Relaxed structures: amorphous Zr71Al29 oxide

A learned potential made each cell by melting and quenching, and DFT then relaxed it at 0 K.

A cell of the glass, with its volume free (Al10O65Zr25), relaxed in r2SCAN+rVV10:
100
Lattice="10.5856 0 0 0 10.5856 0 0 0 10.5856" pbc="T T T"
Zr 3.797 0.206 0.164
O 5.779 1.194 0.248
O 1.98 4.302 0.32
Zr 8.682 6.621 0.268
O 1.1 7.408 0.324
O 4.407 7.262 0.572
O 10.438 2.957 0.716
O 2.523 1.449 0.984
O 4.737 3.234 1.146
Zr 5.413 5.271 1.12
Zr 9.982 1.038 1.32
O 7.889 10.546 1.29
O 9.307 5.329 1.63
Zr 6.648 2.383 1.706
O 9.099 8.071 1.687
Zr 2.664 3.171 1.946
O 3.534 5.355 2.032
O 6.369 7.942 2.15
Al 4.659 8.208 2.063
O 4.313 9.945 2.107
Al 7.698 9.027 2.174
O 8.595 2.227 2.532
O 6.629 4.475 2.625
Zr 10.205 3.911 2.672
O 0.807 2.073 2.837
O 10.409 10.329 2.868
O 1.476 4.526 3.096
O 6.212 1.222 3.337
O 1.188 7.141 3.424
O 3.862 7.441 3.435
O 3.796 2.378 3.524
Al 2.556 6.024 3.464
Zr 10.212 8.205 3.507
O 8.032 9.517 3.86
Zr 4.338 0.385 3.996
Zr 8.036 0.996 4.275
Zr 7.459 5.359 4.349
O 9.216 4.278 4.388
O 8.672 7.061 4.363
Zr 0.883 0.793 4.491
O 2.586 10.237 4.65
O 6.194 6.978 5.016
Al 4.59 7.738 4.991
O 9.784 1.713 5.106
O 3.114 5.338 5.082
O 5.23 9.421 5.078
O 0.152 9.29 5.171
Zr 3.931 3.463 5.275
O 5.756 4.408 5.367
O 2.088 2.33 5.485
O 7.54 2.61 5.494
Zr 7.452 8.477 5.614
O 7.248 0.129 6.037
O 4.591 1.398 6.007
Al 9.262 3.261 5.963
O 3.365 7.751 6.218
O 8.056 5.168 6.494
Zr 1.619 8.942 6.523
O 1.042 6.92 6.705
O 0.861 0.471 6.799
O 10.555 4.135 6.834
O 8.808 7.753 6.92
Al 7.241 1.73 6.983
Al 6.379 4.841 6.967
Zr 2.938 5.915 7.213
Zr 5.156 10.217 7.231
Zr 2.559 1.613 7.315
O 3.534 3.72 7.306
Zr 9.953 5.921 7.38
O 6.179 8.469 7.355
O 3.153 10.172 7.389
O 8.869 2.265 7.626
O 5.271 6.001 7.606
O 6.628 3.447 8.043
O 8.524 10.175 8.236
O 6.286 1.034 8.287
O 0.332 9.085 8.349
Zr 10.192 0.654 8.444
Al 9.052 8.501 8.487
O 1.515 5.417 8.717
O 1.092 2.09 8.759
O 3.399 7.17 8.808
O 3.764 1.592 9.084
Zr 5.466 7.413 9.118
Al 8.134 3.167 9.219
O 9.717 6.987 9.178
O 9.25 4.552 9.251
O 5.272 9.547 9.449
Zr 5.094 3.019 9.501
Zr 0.568 3.807 9.566
O 7.765 8.462 9.83
O 4.448 4.9 9.9
Zr 7.198 10.469 9.879
O 8.659 1.575 9.993
Al 0.982 8.932 10.055
O 2.58 9.497 10.121
O 6.74 6.22 10.367
O 10.552 10.37 10.412
O 6.944 3.537 10.549
Zr 2.61 6.225 10.5

A cell of the glass, with its volume free (Al10O63Zr24), relaxed in r2SCAN+rVV10:
97
Lattice="10.5927 0 0 0 10.5927 0 0 0 10.5927" pbc="T T T"
O 1.006 2.236 0.04
Zr 8.459 7.266 0.116
O 6.462 7.424 0.116
O 4.081 0.014 0.176
O 8.606 2.081 0.501
Al 3.383 4.361 0.481
Zr 6.027 9.669 0.589
Zr 2.711 1.333 0.801
Zr 10.065 3.592 0.801
Zr 1.392 6.823 1.026
O 10.265 8.242 0.991
O 7.881 9.235 1.46
O 5.986 0.869 1.809
O 3.132 3.151 1.845
O 8.285 4.131 1.781
O 3.151 5.668 1.959
Zr 7.395 2.249 2.24
O 5.12 8.931 2.231
O 0.556 5.389 2.278
O 2.397 8.084 2.302
O 0.44 2.865 2.534
O 5.778 6.271 2.482
O 2.932 0.455 2.705
Zr 9.341 9.115 2.797
O 0.304 10.484 2.834
O 8.691 6.943 2.894
Zr 7.352 5.349 3.121
Zr 4.196 7.234 3.064
Zr 2.089 4.111 3.262
Zr 4.86 0.112 3.414
O 8.652 1.263 3.399
O 6.286 3.524 3.393
O 0.248 8.061 3.814
Zr 1.86 9.414 3.811
Zr 0.091 1.573 4.069
Zr 10.297 6.118 4.184
O 9.068 4.461 4.372
O 3.936 9.109 4.361
O 6.551 0.339 4.612
O 1.586 5.587 4.716
O 3.797 3.972 4.809
O 1.461 2.917 4.856
O 9.185 9.782 4.909
O 4.268 1.272 5.008
O 6.727 5.499 5.1
O 4.08 6.725 5.097
Al 5.582 4.046 5.201
O 1.453 0.408 5.281
Al 8.169 0.628 5.259
O 9.358 1.959 5.683
Al 8.397 3.461 5.7
O 6.724 2.764 5.794
O 1.961 8.634 5.774
O 9.517 6.824 5.964
Al 5.745 1.07 6.142
Zr 2.802 2.058 6.18
Al 9.536 8.591 6.188
Zr 2.957 5.294 6.277
Zr 3.932 8.4 6.379
O 7.882 8.419 6.729
O 5.299 9.875 6.655
Zr 7.469 6.375 6.805
O 5.123 4.712 6.94
Al 1.483 10.05 6.887
O 7.477 0.617 7.058
O 8.603 4.546 7.05
O 4.646 1.741 7.399
O 2.824 3.629 7.437
O 10.575 9.276 7.424
O 1.11 5.589 7.58
O 5.838 7.399 7.582
O 1.54 1.193 7.656
O 3.385 6.733 7.765
O 2.855 9.48 7.914
Zr 6.732 9.461 8.015
Zr 4.821 3.374 8.526
Zr 9.931 5.226 8.464
O 8.199 6.355 8.756
Al 2.016 6.476 8.884
Al 0.568 1.85 8.969
O 6.747 3.154 9.001
O 9.989 3.255 9.015
O 9.878 0.647 9.07
Zr 8.074 1.736 9.103
O 5.092 9.016 9.34
Zr 4.989 6.906 9.391
O 0.6 7.361 9.442
O 8.553 8.798 9.445
O 6.908 0.237 9.639
Zr 10.516 9.345 9.562
Al 3.254 9.459 9.659
O 4.683 5.061 10.039
O 3.622 2.763 10.102
O 3.092 7.627 10.128
O 1.97 5.251 10.274
O 1.659 10.182 10.262
O 9.742 5.478 10.575

A cell of the glass, with its volume free (Al10O63Zr24), relaxed in r2SCAN+rVV10:
97
Lattice="10.5353 0 0 0 10.5353 0 0 0 10.5353" pbc="T T T"
Al 1.538 1.007 0.146
Al 6.262 7.742 0.107
O 8.309 1.738 0.227
O 2.209 7.794 0.241
O 2.85 2.36 0.341
O 10.434 0.181 0.484
Zr 6.549 0.469 0.823
Al 4.386 3.071 0.796
O 10.206 7.849 0.863
O 8.046 9.474 0.894
O 5.85 2.311 1.436
O 0.919 5.649 1.391
O 0.21 3.104 1.554
O 1.944 0.694 1.941
O 6.343 7.492 1.851
Zr 9.447 1.511 1.986
O 3.716 3.85 2.226
Zr 1.485 7.544 2.258
Zr 2.052 2.674 2.44
Zr 8.867 8.329 2.392
O 8.685 6.241 2.523
O 5.462 10.262 2.454
O 6.12 4.847 2.58
O 8.446 3.307 2.653
O 3.322 6.559 2.738
Al 6.678 3.208 2.756
Zr 10.104 4.755 2.825
O 7.802 0.658 2.878
Zr 4.727 8.301 2.973
O 2.78 9.01 2.952
Al 4.439 5.203 3.145
O 0.067 9.124 3.167
Al 7.035 6.272 3.313
O 0.24 1.546 3.592
O 1.403 4.019 3.81
O 0.66 6.509 3.784
Zr 1.553 10.39 3.908
O 5.382 6.648 4.047
O 7.645 8.076 4.021
O 5.802 2.383 4.103
Zr 6.211 0.457 4.257
O 2.655 1.741 4.405
O 5.01 9.297 4.699
O 4.143 4.488 4.818
O 9.864 4.286 4.889
O 7.39 5.364 4.938
Zr 1.926 5.661 5.189
Zr 0.531 2.559 5.417
O 8.939 2.013 5.583
O 2.523 9.606 5.642
Al 7.531 8.372 5.736
O 0.339 0.319 5.802
Zr 3.976 2.612 5.766
O 7.294 10.174 5.917
Zr 5.575 5.659 5.978
O 3.574 6.652 5.983
Zr 8.388 3.972 6.189
O 5.184 1.048 6.269
O 2.001 3.904 6.279
Zr 4.1 8.492 6.377
O 9.15 8.513 6.397
O 6.303 3.69 6.521
O 6.142 7.606 6.464
O 0.839 6.445 6.561
Zr 9.064 0.313 6.775
O 2.154 1.615 7.039
Al 9.906 7.11 7.107
O 8.689 5.816 7.344
O 10.285 3.229 7.428
Zr 1.657 10.258 7.448
O 3.951 3.093 7.819
Zr 6.208 0.263 7.935
O 7.92 1.936 7.923
O 5.206 5.423 7.969
O 2.597 8.431 7.97
O 4.835 9.407 8.04
Zr 1.931 3.293 8.296
O 10.367 10.332 8.306
Zr 5.909 3.383 8.524
O 7.877 9.898 8.591
O 10.216 7.56 8.817
Al 8.42 5.804 9.115
O 7.607 4.235 9.205
O 2.419 5.217 9.178
Zr 9.261 2.857 9.308
Al 4.17 5.59 9.353
O 5.71 1.455 9.47
O 0.706 2.232 9.546
O 2.399 10.532 9.499
O 9.909 4.934 9.711
Zr 3.564 8.879 9.699
O 7.702 7.202 9.841
Zr 9.433 9.242 9.871
Zr 0.85 6.326 10.06
O 4.697 7.082 10.059
O 4.897 4.219 10.165
O 5.5 9.409 10.518
